Relaxed structures from a DFT study of these cases:
- a Ga dangling bond (backed by three As) with added H near the interface of HfO2 on GaAs(110)
- a Ga dangling bond (backed by three As) near the interface of HfO2 on GaAs(110)

They can include metastable forms and reference structures, such as a clean host or a free molecule. Learned potentials proposed many of the starting structures, and made any amorphous part.

A periodic cell (As48Ga48H5Hf39O78, net moment 1 μB), relaxed in r2SCAN:
218
Lattice="11.3358 0 0 0 12.0234 0 -0.0142 0.5917 27.5038" pbc="T T T"
Ga 8.212 2.273 0.104
As 1.251 0.109 0.302
As 6.898 4.375 0.277
Ga 2.834 2.049 0.433
As 1.325 4.04 0.432
Ga 8.693 10.377 0.478
Ga 8.498 6.168 0.623
As 7.335 8.324 0.645
Ga 2.658 10.154 0.571
As 1.293 8.081 0.712
Ga 2.626 6.029 0.796
Ga 5.847 0.188 2.177
As 9.817 2.18 2.196
Ga 0.02 0.233 2.403
As 4.309 2.12 2.413
Ga 5.659 4.179 2.399
As 4.31 10.246 2.365
Ga 11.311 4.089 2.46
As 4.319 6.21 2.498
Ga 5.697 8.243 2.497
As 9.964 10.251 2.548
As 9.951 6.145 2.553
Ga 11.253 8.202 2.688
As 7.091 0.162 4.322
Ga 8.516 2.16 4.305
As 1.435 0.217 4.431
As 1.468 4.155 4.414
As 7.089 4.16 4.397
Ga 2.861 10.241 4.392
Ga 2.942 2.162 4.468
Ga 2.848 6.193 4.477
Ga 8.479 6.167 4.497
As 1.463 8.212 4.545
As 7.1 8.2 4.492
Ga 8.506 10.214 4.498
As 9.923 2.185 6.339
Ga 5.73 12.125 6.347
Ga 0.009 0.187 6.445
Ga 0.016 4.184 6.389
Ga 5.722 4.25 6.426
As 4.239 10.196 6.423
As 4.265 6.205 6.48
As 9.933 6.19 6.464
Ga 0.019 8.197 6.526
Ga 5.675 8.21 6.479
As 9.943 10.196 6.488
As 4.43 2.168 6.705
H 5.368 2.141 8.034
Ga 8.503 2.185 8.353
As 1.426 4.21 8.389
As 7.131 12.162 8.369
Ga 2.761 2.172 8.537
As 7.104 4.205 8.453
Ga 2.865 6.195 8.505
Ga 8.522 6.199 8.474
As 1.445 8.188 8.513
As 7.096 8.207 8.477
Ga 2.833 10.217 8.453
Ga 8.557 10.182 8.517
As 1.377 12.191 8.495
As 9.964 2.207 10.337
Ga 5.665 12.197 10.336
Ga 0.045 4.208 10.383
Ga 5.622 4.177 10.437
As 4.217 2.158 10.514
As 4.258 6.21 10.529
As 9.931 6.189 10.469
Ga 0.063 8.148 10.544
Ga 5.644 8.238 10.458
As 4.196 10.222 10.473
As 9.997 10.154 10.529
Ga 0.005 12.209 10.558
As 7.266 12.19 12.208
Ga 8.487 2.28 12.256
As 1.513 4.172 12.342
As 7.022 4.196 12.438
Ga 8.375 6.22 12.367
As 7.013 8.235 12.465
Ga 8.558 10.126 12.507
Ga 2.735 10.217 12.503
Ga 2.904 2.135 12.612
As 1.46 8.119 12.581
As 1.358 12.237 12.65
Ga 2.965 6.143 12.659
Ga 5.667 12.114 13.94
As 10.006 2.336 14.21
Ga 11.311 4.497 14.156
As 9.662 6.244 14.414
Ga 11.172 8.198 14.42
As 4.152 10.238 14.418
Ga 5.69 4.166 14.529
Ga 5.639 8.252 14.518
As 4.337 2.072 14.591
Ga 11.116 12.226 14.633
As 9.784 10.192 14.686
As 4.293 6.186 14.76
H 8.95 2.393 15.293
O 1.15 5.051 15.434
O 6.493 11.692 15.595
H 6.591 8.479 15.735
O 7.022 4.135 15.956
O 0.401 8.022 16.317
O 0.079 0.726 16.517
Hf 4.369 11.941 16.623
Hf 8.327 5.625 16.737
Hf 1.561 6.26 16.826
O 8.66 7.905 17.215
O 9.065 3.831 17.309
Hf 10.24 9.075 17.331
O 6.527 6.311 17.432
Hf 7.235 11.623 17.383
O 3.082 1.199 17.48
O 5.856 1.206 17.472
O 2.732 10.761 17.481
Hf 10.39 2.342 17.644
Hf 6.924 2.878 17.62
O 3.234 7.501 17.63
O 8.531 1.322 17.69
O 2.886 4.928 17.713
O 5.376 10.522 17.776
O 8.98 10.668 17.817
O 5.092 3.794 17.852
O 0.231 5.541 18.049
Hf 4.635 5.955 18.01
Hf 1.294 12.2 18.062
O 1.08 2.477 18.204
Hf 3.209 3.033 18.384
Hf 3.705 9.306 18.476
O 8.714 5.963 18.746
O 0.07 10.431 18.676
Hf 7.42 7.584 18.929
O 10.81 0.947 19.135
O 10.631 7.949 19.054
O 5.277 7.773 19.233
O 7.249 11.807 19.492
Hf 10.546 5.943 19.643
Hf 9.324 11.707 19.605
O 7.157 3.233 19.658
O 10.418 3.474 19.677
O 2.154 9.076 19.862
O 7.696 9.289 19.886
O 1.928 0.681 19.99
O 4.344 2.149 20.042
O 4.914 5.24 19.981
O 2.254 3.756 20.055
O 4.201 10.379 20.218
Hf 0.719 2.419 20.439
Hf 0.164 9.165 20.372
Hf 6.277 10.491 20.646
O 7.25 6.831 20.827
Hf 8.778 3.402 20.931
O 8.929 1.261 20.976
Hf 5.529 3.461 20.967
O 0.671 6.394 21.042
O 10.132 10.612 21.088
Hf 3.491 0.595 21.242
O 9.409 5.293 21.232
Hf 5.259 6.805 21.262
O 3.287 7.073 21.451
Hf 2.266 5.171 21.558
O 5.424 12.111 21.618
O 10.044 8.044 21.683
Hf 3.124 9.17 21.741
O 5.291 8.834 21.877
O 0.162 1.286 22.089
O 0.888 3.704 22.115
O 7.218 4.343 22.119
O 4.107 4.285 22.245
O 1.139 8.926 22.235
O 7.534 10.86 22.341
O 2.891 1.873 22.586
Hf 8.179 6.268 22.58
O 3.054 11.065 22.572
O 5.931 2.32 22.709
Hf 9.195 9.581 22.74
Hf 9.665 0.898 22.867
O 9.323 2.996 22.857
Hf 0.202 7.253 23.064
O 5.87 6.509 23.182
O 7.742 8.271 23.34
O 1.779 5.894 23.382
Hf 6.259 12.275 23.409
O 9.993 6.057 23.619
Hf 0.94 2.424 23.749
O 10.031 11.145 23.802
Hf 5.802 8.654 23.914
O 3.534 8.817 23.937
Hf 4.222 3.045 23.962
Hf 7.596 3.187 24.007
O 7.911 1.142 24.051
O 10.255 8.604 24.183
O 5.536 10.606 24.306
O 4.589 0.961 24.493
O 7.811 5.33 24.482
O 10.709 1.453 24.618
Hf 3.41 11.392 24.56
O 1.718 12.451 24.669
O 2.423 3.219 24.839
O 4.006 5.046 24.787
O 0.181 4.226 24.895
O 5.92 3.535 25.018
Hf 5.817 5.687 25.197
O 0.884 7.28 25.168
Hf 2.032 5.256 25.29
O 0.963 9.88 25.326
Hf 9.814 5.093 25.379
Hf 11.303 11.675 25.4
O 5.683 7.625 25.566
Hf 2.555 8.541 25.663
O 8.815 3.375 25.784
Hf 10.734 8.579 26.087
O 3.421 10.316 26.311
O 3.115 6.772 26.421
O 9.74 6.789 26.566
O 10.012 10.434 26.602
H 3.882 2.62 26.787
H 6.413 8.892 26.958
As 7.039 0.707 27.484

A periodic cell (As48Ga48H5Hf39O78, net moment 1 μB), relaxed in r2SCAN:
218
Lattice="11.3358 0 0 0 12.0234 0 -0.0142 0.5917 27.5038" pbc="T T T"
Ga 8.209 2.27 0.104
As 1.249 0.107 0.298
As 6.896 4.373 0.277
Ga 2.833 2.048 0.427
As 1.323 4.041 0.429
Ga 8.686 10.377 0.477
Ga 8.497 6.166 0.625
As 7.334 8.32 0.645
Ga 2.658 10.155 0.573
As 1.29 8.082 0.714
Ga 2.624 6.03 0.797
Ga 5.848 0.188 2.193
As 9.813 2.177 2.191
Ga 0.01 0.225 2.393
As 4.296 2.117 2.406
Ga 5.657 4.174 2.399
As 4.315 10.242 2.366
Ga 11.305 4.088 2.454
As 4.32 6.208 2.497
Ga 5.702 8.24 2.501
As 9.952 10.25 2.548
As 9.949 6.143 2.554
Ga 11.25 8.204 2.691
As 7.079 0.17 4.348
Ga 8.515 2.153 4.301
As 1.425 0.197 4.41
Ga 2.9 2.145 4.425
As 1.467 4.154 4.398
As 7.088 4.155 4.396
Ga 2.876 10.237 4.396
Ga 2.85 6.193 4.475
Ga 8.48 6.162 4.502
As 1.466 8.212 4.545
As 7.105 8.199 4.495
Ga 8.5 10.223 4.505
As 9.957 2.178 6.318
Ga 0.034 0.176 6.447
Ga 5.693 0.186 6.376
As 4.25 2.166 6.446
Ga 0.043 4.181 6.391
Ga 5.636 4.186 6.366
As 4.256 10.219 6.429
As 4.267 6.207 6.476
As 9.938 6.172 6.464
Ga 0.019 8.188 6.527
Ga 5.675 8.218 6.477
As 9.948 10.193 6.488
Ga 8.596 2.118 8.351
As 1.462 4.191 8.387
Ga 2.838 10.215 8.448
As 7.133 12.158 8.367
As 1.415 0.185 8.491
Ga 2.854 2.172 8.473
H 6.006 2.612 8.478
As 6.925 3.944 8.458
Ga 2.866 6.194 8.501
Ga 8.502 6.16 8.465
As 1.447 8.186 8.513
As 7.088 8.183 8.477
Ga 8.542 10.16 8.502
Ga 5.682 12.207 10.342
As 10.002 2.204 10.353
Ga 0.077 4.209 10.38
As 4.219 2.158 10.515
Ga 5.576 4.209 10.538
As 4.24 6.244 10.544
As 9.933 6.171 10.459
Ga 0.058 8.142 10.539
Ga 5.65 8.253 10.464
As 4.203 10.233 10.472
As 9.998 10.156 10.511
Ga 0.033 12.199 10.551
As 7.278 12.19 12.214
Ga 8.498 2.279 12.255
As 1.523 4.175 12.35
Ga 8.393 6.226 12.368
As 7.042 4.204 12.47
As 7.026 8.238 12.464
Ga 8.572 10.128 12.501
Ga 2.746 10.214 12.504
Ga 2.891 2.123 12.604
As 1.453 8.125 12.586
Ga 2.959 6.156 12.679
As 1.358 12.223 12.658
Ga 5.673 12.114 13.94
As 10.012 2.34 14.213
Ga 11.316 4.503 14.16
As 9.668 6.25 14.422
Ga 11.173 8.206 14.427
As 4.162 10.236 14.419
Ga 5.689 4.167 14.543
Ga 5.655 8.255 14.521
As 4.337 2.07 14.58
Ga 11.113 12.226 14.637
As 9.778 10.196 14.691
As 4.302 6.193 14.769
H 8.951 2.396 15.293
O 1.161 5.062 15.432
O 6.495 11.697 15.597
H 6.607 8.484 15.737
O 7.023 4.135 15.965
O 0.404 8.029 16.323
O 0.078 0.727 16.52
Hf 4.369 11.945 16.622
Hf 8.328 5.627 16.742
Hf 1.561 6.265 16.831
O 8.66 7.906 17.219
O 9.067 3.833 17.313
Hf 10.24 9.078 17.335
O 6.528 6.314 17.435
Hf 7.234 11.624 17.386
O 3.081 1.203 17.477
O 5.854 1.208 17.474
O 2.733 10.765 17.481
Hf 10.39 2.344 17.646
Hf 6.924 2.879 17.625
O 3.233 7.504 17.634
O 8.53 1.324 17.694
O 2.885 4.932 17.717
O 5.376 10.524 17.776
O 8.98 10.671 17.821
O 5.091 3.796 17.854
O 0.226 5.543 18.047
Hf 4.634 5.957 18.012
Hf 1.295 12.202 18.064
O 1.08 2.48 18.206
Hf 3.209 3.035 18.386
Hf 3.705 9.31 18.479
O 0.07 10.433 18.678
O 8.713 5.965 18.751
Hf 7.42 7.587 18.933
O 10.81 0.95 19.138
O 10.631 7.951 19.057
O 5.277 7.776 19.235
O 7.248 11.809 19.494
Hf 10.546 5.944 19.646
Hf 9.322 11.711 19.607
O 7.157 3.236 19.661
O 10.419 3.478 19.68
O 2.153 9.081 19.864
O 7.696 9.292 19.889
O 1.929 0.683 19.991
O 4.344 2.151 20.043
O 4.915 5.242 19.983
O 2.254 3.758 20.057
O 4.202 10.382 20.22
Hf 0.719 2.421 20.44
Hf 0.164 9.168 20.375
Hf 6.277 10.493 20.65
O 7.249 6.834 20.83
Hf 8.778 3.405 20.934
O 8.928 1.264 20.978
Hf 5.528 3.463 20.97
O 0.67 6.396 21.043
O 10.131 10.615 21.09
Hf 3.49 0.597 21.244
O 9.408 5.296 21.235
Hf 5.258 6.806 21.265
O 3.286 7.075 21.451
Hf 2.264 5.174 21.56
O 5.423 12.114 21.62
O 10.044 8.047 21.685
Hf 3.123 9.173 21.743
O 5.29 8.836 21.879
O 0.16 1.289 22.089
O 0.886 3.707 22.116
O 7.217 4.346 22.121
O 4.106 4.288 22.247
O 1.138 8.928 22.237
O 7.533 10.863 22.344
O 2.89 1.876 22.585
Hf 8.178 6.271 22.583
O 3.054 11.067 22.574
O 5.93 2.323 22.711
Hf 9.194 9.583 22.742
Hf 9.663 0.9 22.868
O 9.322 2.999 22.859
Hf 0.2 7.255 23.066
O 5.869 6.511 23.184
O 7.741 8.274 23.342
O 1.778 5.897 23.383
Hf 6.257 12.278 23.413
O 9.992 6.06 23.621
Hf 0.938 2.427 23.75
O 10.029 11.147 23.803
Hf 5.8 8.655 23.917
O 3.533 8.818 23.939
Hf 4.221 3.048 23.964
Hf 7.595 3.19 24.01
O 7.909 1.144 24.053
O 10.253 8.606 24.185
O 5.535 10.608 24.308
O 4.587 0.964 24.494
O 7.81 5.332 24.485
O 10.707 1.455 24.619
Hf 3.408 11.395 24.562
O 1.716 12.454 24.669
O 2.421 3.222 24.837
O 4.004 5.048 24.79
O 0.179 4.228 24.895
O 5.918 3.537 25.019
Hf 5.816 5.689 25.2
O 0.882 7.282 25.169
Hf 2.03 5.259 25.291
O 0.961 9.883 25.328
Hf 9.813 5.094 25.381
Hf 11.301 11.678 25.401
O 5.682 7.628 25.568
Hf 2.552 8.543 25.665
O 8.814 3.376 25.785
Hf 10.731 8.581 26.089
O 3.419 10.318 26.312
O 3.112 6.775 26.423
O 9.738 6.791 26.568
O 10.008 10.436 26.602
H 3.877 2.619 26.779
H 6.409 8.881 26.961
As 7.031 0.707 27.491

A periodic cell (As48Ga48H5Hf39O78, net moment 1 μB), relaxed in r2SCAN:
218
Lattice="11.3358 0 0 0 12.0234 0 -0.0142 0.5917 27.5038" pbc="T T T"
Ga 8.198 2.267 0.093
As 1.233 0.11 0.301
As 6.875 4.365 0.278
Ga 2.809 2.058 0.426
As 1.297 4.049 0.425
Ga 8.676 10.382 0.468
Ga 8.464 6.168 0.611
As 7.313 8.33 0.638
Ga 2.637 10.151 0.571
As 1.274 8.079 0.716
Ga 2.609 6.03 0.8
Ga 5.831 0.189 2.083
As 9.796 2.182 2.19
Ga 11.333 0.235 2.397
As 4.281 2.121 2.396
Ga 11.273 4.105 2.444
Ga 5.64 4.176 2.405
As 4.292 10.249 2.354
As 9.908 6.147 2.542
As 4.305 6.211 2.5
Ga 5.681 8.248 2.494
As 9.937 10.259 2.549
Ga 11.215 8.196 2.68
As 7.049 0.176 4.218
Ga 8.487 2.163 4.294
As 1.413 0.218 4.416
Ga 2.875 2.186 4.409
As 1.431 4.177 4.389
As 7.066 4.158 4.412
Ga 2.815 10.222 4.365
Ga 2.847 6.194 4.488
Ga 8.462 6.164 4.506
As 1.427 8.195 4.531
As 7.091 8.204 4.488
Ga 8.469 10.235 4.497
Ga 5.499 0.179 6.082
As 9.918 2.184 6.333
As 4.22 2.207 6.434
Ga 0.023 4.181 6.397
Ga 5.682 4.171 6.438
As 4.186 10.181 6.384
Ga 0.015 0.196 6.452
As 4.285 6.193 6.487
As 9.93 6.187 6.467
Ga 0.01 8.203 6.53
Ga 5.672 8.225 6.471
As 9.932 10.212 6.487
H 6.607 12.125 7.326
Ga 8.615 2.267 8.415
As 1.466 4.199 8.385
Ga 2.832 10.226 8.444
As 1.406 0.19 8.491
Ga 2.845 2.168 8.469
As 7.094 4.187 8.452
Ga 2.88 6.201 8.502
Ga 8.51 6.201 8.467
As 1.453 8.19 8.517
As 7.101 8.226 8.477
Ga 8.656 10.127 8.58
As 7.448 12.206 8.818
As 10.047 2.25 10.392
Ga 0.115 4.239 10.402
As 4.249 2.169 10.486
Ga 5.646 4.188 10.452
As 4.276 6.218 10.537
As 9.946 6.187 10.461
Ga 5.664 8.244 10.467
As 4.208 10.222 10.47
Ga 5.674 12.199 10.458
Ga 0.11 8.122 10.575
As 10.075 10.134 10.576
Ga 0.047 12.22 10.563
Ga 8.522 2.295 12.279
As 7.298 12.203 12.299
As 1.566 4.199 12.357
As 7.048 4.204 12.447
Ga 8.404 6.225 12.371
As 7.043 8.243 12.469
Ga 8.589 10.131 12.524
Ga 2.756 10.213 12.508
Ga 2.929 2.146 12.598
As 1.499 8.105 12.61
Ga 3.021 6.154 12.698
As 1.393 12.241 12.656
Ga 5.672 12.124 13.987
As 10.048 2.35 14.226
Ga 0.011 4.512 14.16
As 9.685 6.247 14.423
Ga 11.196 8.2 14.434
As 4.164 10.234 14.429
Ga 5.716 4.168 14.535
Ga 5.681 8.269 14.533
As 4.34 2.091 14.597
Ga 11.144 12.231 14.638
As 9.815 10.197 14.699
As 4.349 6.197 14.79
H 9.003 2.407 15.322
O 1.19 5.084 15.427
O 6.469 11.675 15.643
H 6.635 8.513 15.743
O 7.041 4.131 15.963
O 0.411 8.03 16.334
O 0.088 0.724 16.525
Hf 4.378 11.929 16.647
Hf 8.338 5.627 16.746
Hf 1.561 6.269 16.848
O 8.667 7.905 17.223
O 9.074 3.834 17.324
Hf 10.245 9.077 17.342
O 6.536 6.311 17.436
Hf 7.241 11.63 17.418
O 3.087 1.197 17.486
O 5.856 1.211 17.496
O 2.735 10.757 17.494
Hf 10.396 2.344 17.65
Hf 6.928 2.881 17.629
O 3.232 7.501 17.64
O 8.534 1.326 17.695
O 2.886 4.931 17.726
O 5.377 10.522 17.82
O 8.985 10.67 17.83
O 5.095 3.797 17.851
O 0.218 5.531 18.044
Hf 4.639 5.955 18.007
Hf 1.301 12.2 18.071
O 1.086 2.479 18.209
Hf 3.214 3.033 18.39
Hf 3.703 9.301 18.495
O 0.069 10.433 18.693
O 8.716 5.965 18.756
Hf 7.421 7.584 18.936
O 10.816 0.95 19.141
O 10.638 7.945 19.061
O 5.278 7.772 19.236
O 7.261 11.81 19.515
Hf 10.547 5.937 19.649
Hf 9.339 11.705 19.618
O 7.16 3.234 19.665
O 10.424 3.476 19.686
O 2.151 9.07 19.874
O 7.694 9.289 19.892
O 1.931 0.68 19.997
O 4.345 2.147 20.048
O 4.919 5.237 19.982
O 2.258 3.755 20.061
O 4.192 10.379 20.238
Hf 0.724 2.419 20.446
Hf 0.164 9.159 20.384
Hf 6.274 10.488 20.654
O 7.249 6.831 20.833
Hf 8.781 3.401 20.937
O 8.937 1.262 20.981
Hf 5.53 3.459 20.972
O 0.671 6.395 21.045
O 10.135 10.611 21.103
O 9.408 5.293 21.237
Hf 3.491 0.592 21.251
Hf 5.257 6.8 21.266
O 3.286 7.071 21.454
Hf 2.266 5.172 21.563
O 5.424 12.109 21.627
O 10.041 8.043 21.689
Hf 3.122 9.168 21.755
O 5.291 8.831 21.883
O 0.163 1.286 22.095
O 0.887 3.705 22.12
O 7.218 4.341 22.124
O 4.108 4.287 22.249
O 1.137 8.924 22.246
O 7.527 10.852 22.351
O 2.89 1.873 22.589
Hf 8.176 6.267 22.586
O 3.049 11.064 22.584
O 5.928 2.319 22.714
Hf 9.191 9.579 22.748
Hf 9.665 0.897 22.873
O 9.325 2.997 22.862
Hf 0.197 7.25 23.07
O 5.868 6.506 23.185
O 7.74 8.267 23.349
O 1.777 5.896 23.386
Hf 6.256 12.272 23.42
O 9.989 6.055 23.623
Hf 0.935 2.425 23.754
O 10.024 11.144 23.809
Hf 5.8 8.651 23.92
O 3.53 8.809 23.942
O 7.91 1.143 24.048
Hf 4.219 3.046 23.965
Hf 7.593 3.188 24.008
O 10.251 8.602 24.187
O 5.528 10.602 24.314
O 4.584 0.962 24.499
O 7.808 5.329 24.488
O 10.705 1.452 24.623
Hf 3.405 11.394 24.569
O 1.712 12.452 24.678
O 2.42 3.22 24.84
O 4.001 5.046 24.792
O 0.177 4.223 24.893
O 5.916 3.533 25.02
Hf 5.813 5.684 25.202
O 0.874 7.275 25.173
Hf 2.027 5.255 25.292
O 0.955 9.878 25.33
Hf 9.813 5.091 25.383
Hf 11.297 11.674 25.405
O 5.679 7.622 25.57
Hf 2.545 8.539 25.665
O 8.814 3.376 25.785
Hf 10.723 8.576 26.092
O 3.41 10.313 26.316
O 3.105 6.773 26.428
O 9.721 6.791 26.568
O 10.003 10.43 26.605
H 3.856 2.626 26.781
H 6.384 8.912 26.957
As 7.035 0.702 27.401

A periodic cell (As48Ga48H5Hf39O78, charge +1), relaxed in r2SCAN:
218
Lattice="11.3358 0 0 0 12.0234 0 -0.0142 0.5917 27.5038" pbc="T T T"
Ga 8.201 2.273 0.092
As 1.248 0.111 0.301
As 6.894 4.374 0.28
Ga 2.83 2.05 0.427
As 1.324 4.04 0.431
Ga 8.69 10.378 0.473
Ga 8.493 6.167 0.616
As 7.334 8.325 0.639
Ga 2.651 10.154 0.566
As 1.288 8.082 0.718
Ga 2.621 6.031 0.793
Ga 5.842 0.189 2.176
As 9.813 2.182 2.187
Ga 0.014 0.237 2.394
As 4.299 2.123 2.408
Ga 11.299 4.097 2.44
Ga 5.661 4.177 2.4
As 4.31 10.246 2.361
As 9.945 6.149 2.548
As 4.324 6.209 2.49
Ga 5.695 8.244 2.481
As 9.958 10.259 2.553
Ga 11.248 8.205 2.686
As 7.086 0.178 4.331
Ga 8.518 2.17 4.288
As 1.432 0.218 4.42
Ga 2.894 2.185 4.412
As 1.455 4.174 4.39
As 7.081 4.154 4.411
Ga 2.87 10.246 4.385
Ga 2.87 6.191 4.469
Ga 8.482 6.153 4.492
As 1.482 8.208 4.529
As 7.107 8.19 4.477
Ga 8.48 10.214 4.485
Ga 5.605 0.216 6.265
As 9.94 2.188 6.322
As 4.236 2.218 6.449
Ga 0.045 4.183 6.388
Ga 5.687 4.192 6.425
Ga 5.682 8.219 6.443
As 4.251 10.214 6.422
As 9.994 10.192 6.441
Ga 0.049 0.211 6.46
As 4.284 6.201 6.48
As 9.944 6.18 6.457
Ga 0.062 8.165 6.507
As 6.887 0.487 8.344
Ga 8.573 2.29 8.348
As 1.462 4.201 8.383
As 7.077 4.211 8.449
Ga 2.844 10.215 8.445
H 7.767 11.252 8.399
As 1.429 0.189 8.49
Ga 2.847 2.186 8.474
Ga 2.884 6.196 8.498
Ga 8.535 6.17 8.463
As 1.461 8.184 8.514
As 7.075 8.162 8.478
Ga 8.869 9.769 8.529
As 9.985 2.205 10.342
Ga 0.081 4.201 10.376
Ga 5.604 12.225 10.428
As 4.208 2.199 10.508
Ga 5.636 4.197 10.462
As 4.263 6.221 10.53
As 9.943 6.17 10.462
Ga 5.651 8.245 10.494
As 4.194 10.219 10.474
Ga 0.057 12.229 10.542
Ga 0.116 8.1 10.567
As 10.075 10.138 10.587
As 7.29 12.187 12.202
Ga 8.502 2.286 12.26
As 1.519 4.185 12.348
As 7.035 4.196 12.446
Ga 8.397 6.21 12.371
As 7.032 8.222 12.475
Ga 8.559 10.114 12.527
Ga 2.74 10.219 12.516
Ga 2.893 2.151 12.617
As 1.483 8.111 12.605
Ga 2.989 6.141 12.677
As 1.364 12.24 12.654
Ga 5.684 12.109 13.941
As 10.014 2.349 14.206
Ga 11.319 4.512 14.164
As 9.668 6.251 14.42
Ga 11.176 8.2 14.432
As 4.17 10.237 14.415
Ga 5.7 4.167 14.54
Ga 5.65 8.25 14.53
As 4.354 2.069 14.569
Ga 11.11 12.239 14.645
As 9.79 10.199 14.683
As 4.312 6.185 14.765
H 8.955 2.414 15.286
O 1.172 5.077 15.421
O 6.504 11.697 15.591
H 6.612 8.484 15.734
O 7.026 4.134 15.956
O 0.399 8.033 16.319
O 0.076 0.732 16.515
Hf 4.367 11.944 16.63
Hf 8.326 5.634 16.748
Hf 1.557 6.266 16.84
O 8.659 7.902 17.218
O 9.061 3.836 17.315
Hf 10.239 9.075 17.346
O 6.524 6.312 17.433
Hf 7.236 11.628 17.386
O 3.076 1.207 17.468
O 5.849 1.208 17.469
O 2.732 10.766 17.481
Hf 6.922 2.88 17.624
O 3.23 7.502 17.629
O 8.526 1.328 17.688
Hf 10.385 2.351 17.661
O 2.881 4.932 17.718
O 5.087 3.797 17.848
O 5.374 10.524 17.771
O 8.98 10.671 17.813
O 0.211 5.538 18.038
Hf 4.633 5.954 18.018
Hf 1.291 12.203 18.064
O 1.077 2.478 18.207
Hf 3.206 3.034 18.388
Hf 3.702 9.308 18.48
O 0.067 10.432 18.68
O 8.708 5.967 18.755
Hf 7.414 7.588 18.938
O 10.806 0.946 19.138
O 10.633 7.949 19.057
O 5.274 7.775 19.234
O 7.247 11.807 19.491
Hf 10.543 5.941 19.648
Hf 9.321 11.705 19.61
O 7.154 3.234 19.659
O 10.416 3.473 19.679
O 2.152 9.079 19.864
O 7.699 9.294 19.887
O 1.929 0.683 19.988
O 4.341 2.151 20.041
O 4.914 5.241 19.982
O 2.249 3.758 20.057
O 4.202 10.381 20.219
Hf 0.718 2.418 20.445
Hf 0.164 9.165 20.379
Hf 6.276 10.493 20.651
O 7.245 6.835 20.832
Hf 8.774 3.403 20.935
O 8.927 1.261 20.978
Hf 5.526 3.461 20.97
O 0.668 6.396 21.041
O 10.131 10.613 21.093
Hf 3.489 0.596 21.244
O 9.406 5.293 21.234
Hf 5.254 6.803 21.269
O 3.283 7.075 21.451
Hf 2.263 5.172 21.56
O 5.423 12.115 21.618
O 10.043 8.046 21.685
Hf 3.123 9.172 21.743
O 5.29 8.835 21.88
O 0.159 1.287 22.093
O 0.885 3.705 22.119
O 7.214 4.345 22.12
O 4.105 4.289 22.245
O 1.138 8.927 22.238
O 7.532 10.861 22.344
O 2.889 1.875 22.586
Hf 8.176 6.269 22.583
O 3.054 11.066 22.575
O 5.929 2.323 22.712
Hf 9.192 9.582 22.742
Hf 9.661 0.9 22.87
O 9.318 2.998 22.86
Hf 0.198 7.254 23.065
O 5.867 6.51 23.188
O 7.74 8.271 23.342
O 1.775 5.897 23.383
Hf 6.256 12.277 23.412
O 9.99 6.058 23.62
Hf 0.937 2.425 23.752
O 10.028 11.146 23.805
Hf 5.802 8.657 23.917
O 3.532 8.817 23.938
Hf 4.218 3.048 23.963
Hf 7.588 3.189 24.007
O 7.907 1.143 24.056
O 10.25 8.604 24.186
O 5.533 10.608 24.31
O 4.586 0.965 24.496
O 7.808 5.329 24.485
O 10.705 1.454 24.622
Hf 3.409 11.396 24.562
O 1.714 12.451 24.674
O 2.421 3.22 24.843
O 4 5.05 24.786
O 0.178 4.227 24.898
O 5.914 3.538 25.021
Hf 5.811 5.691 25.195
O 0.88 7.28 25.172
Hf 2.028 5.258 25.287
O 0.958 9.879 25.333
Hf 9.811 5.092 25.378
Hf 11.297 11.676 25.398
O 5.681 7.629 25.569
Hf 2.553 8.542 25.659
O 8.811 3.375 25.788
Hf 10.73 8.579 26.085
O 3.415 10.316 26.314
O 3.11 6.775 26.426
O 9.735 6.787 26.57
O 10.007 10.436 26.608
H 3.882 2.62 26.789
H 6.413 8.891 26.952
As 7.032 0.706 27.487
